Computed properties of Ba2PbP2 (P-4m2)

Ba2PbP2 was derived from Ca2PbP2 (P-4m2; itself a randomly generated crystal) by replacing Ca by Ba.

How was it computed?
Structure relaxed by PBE in the program VASP. Also run on that structure: the hybrid HSE06 (VASP). Relaxed separately: the machine-learned potential MACE-MPA-0 and LDA (GPAW).

Computing times, on virtual CPUs of a shared server
Method | k-points | One run
PBE (VASP) | 6×6×3 | not given
LDA (GPAW) | 6×6×3 | 67 s on 2 CPUs
HSE06 (VASP) | 4×4×2 | not given
MACE-MPA-0 | n/a | under 1 s on 1 CPU
One run is the wall time to compute the 5-atom cell from scratch, at fixed geometry with those k-points, plus any analysis of its bands, orbitals and charges, which differs between methods.

A machine-learned potential finds that this structure, once disturbed, distorts and gains at least 79 meV per atom. Spin-orbit coupling is left out of the properties listed below, though the crystal holds Pb. The formation energy's elemental references include orthorhombic P.

Where are the atoms?
The crystal is tetragonal (P-4m2). Its primitive cell in extended XYZ format, in Å:
5
Lattice="4.634 0 0 0 4.634 0 0 0 7.9154" pbc="T T T"
P 2.317 0 1.956
P 0 2.317 5.96
Ba 0 2.317 1.331
Ba 2.317 0 6.585
Pb 0 0 3.958

What does the calculation predict?
Property | Method and value
Band gap (eV) | PBE gives 0.00, HSE06 gives 0.17, LDA gives 0.00
Formation energy (eV/atom) | PBE gives −0.616, MACE-MPA-0 gives −0.598, LDA gives −0.616
Volume per atom (Å³) | PBE gives 34.00, MACE-MPA-0 gives 33.87, LDA gives 31.42
Highest TO phonon at Γ (cm⁻¹) | PBE gives 186, MACE-MPA-0 gives 199

It has no band gap in PBE.

What is known of its stability?
At 0 K, PBE finds it unstable against strain.